Relaxed structures: Im-3m W(110) on F-43m GaN(110)

2 cells of W(110) on 1 of GaN(110), with [001] along [1-10]; the film is strained by +0.7% and +0.7% in the plane and −0.4% along its normal. The learned potential PET-MAD placed the film on the substrate, for up to three pairs of terminations. DFT then relaxed up to 6 Å on each side of the interface, with the rest of the substrate held and the rest of the film rigid, and the same atoms of each slab alone.

The interface (12 Ga, 12 N and 12 W atoms), relaxed in r2SCAN+rVV10:
36
Lattice="3.1795 0 0 0 4.4965 0 0 0 44.8" pbc="T T F"
N 0.003 3.362 7.184
Ga 1.592 2.466 7.412
Ga 0.002 0.015 8.742
N 1.591 1.116 8.782
Ga 1.591 2.258 10.394
N 0.001 3.382 10.367
Ga 0 0 11.96
N 1.59 1.124 11.96
Ga 1.59 2.248 13.549
N 0 3.372 13.549
Ga 0 0 15.139
N 1.59 1.124 15.139
Ga 1.59 2.248 16.729
N 0 3.372 16.729
Ga 0 0 18.319
N 1.59 1.124 18.319
Ga 1.585 2.247 19.912
N 3.175 3.367 19.894
Ga 3.17 0.002 21.467
N 1.58 1.119 21.509
N 3.164 3.349 23.015
Ga 1.58 2.227 23.124
Ga 0.047 4.362 24.626
N 1.422 1.255 24.8
W 0.346 2.398 26.58
W 1.783 0.101 26.705
W 1.806 2.339 28.811
W 0.193 0.093 28.854
W 1.787 0.083 31.059
W 0.219 2.329 31.051
W 0.198 0.076 33.282
W 1.788 2.325 33.282
W 1.79 0.074 35.5
W 0.201 2.322 35.5
W 0.206 0.071 37.64
W 1.796 2.32 37.64

The slab of F-43m GaN(110) alone (12 Ga and 12 N atoms), relaxed in r2SCAN+rVV10:
24
Lattice="3.1795 0 0 0 4.4965 0 0 0 30.72" pbc="T T F"
N 0.003 3.362 6.611
Ga 1.592 2.466 6.839
Ga 0.002 0.015 8.169
N 1.591 1.116 8.209
Ga 1.591 2.258 9.821
N 0.001 3.382 9.794
Ga 0 0 11.387
N 1.59 1.124 11.387
Ga 1.59 2.248 12.976
N 0 3.372 12.976
Ga 0 0 14.566
N 1.59 1.124 14.566
Ga 1.59 2.248 16.156
N 0 3.372 16.156
Ga 0 0 17.746
N 1.59 1.124 17.746
Ga 1.589 2.246 19.336
N 3.179 3.369 19.329
Ga 3.178 0.005 20.902
N 1.588 1.128 20.921
N 3.177 3.359 22.512
Ga 1.587 2.259 22.551
Ga 3.177 0.215 23.886
N 1.587 1.113 24.111

The strained slab of Im-3m W(110) alone (12 W atoms), relaxed in r2SCAN+rVV10:
12
Lattice="3.1795 0 0 0 4.4965 0 0 0 24" pbc="T T F"
W 1.693 0.029 6.527
W 0.104 2.278 6.527
W 0.102 0.029 8.668
W 1.692 2.278 8.668
W 1.692 0.03 10.895
W 0.102 2.279 10.895
W 0.101 0.031 13.115
W 1.691 2.279 13.115
W 1.694 0.029 15.333
W 0.104 2.277 15.333
W 0.11 0.026 17.473
W 1.7 2.274 17.473
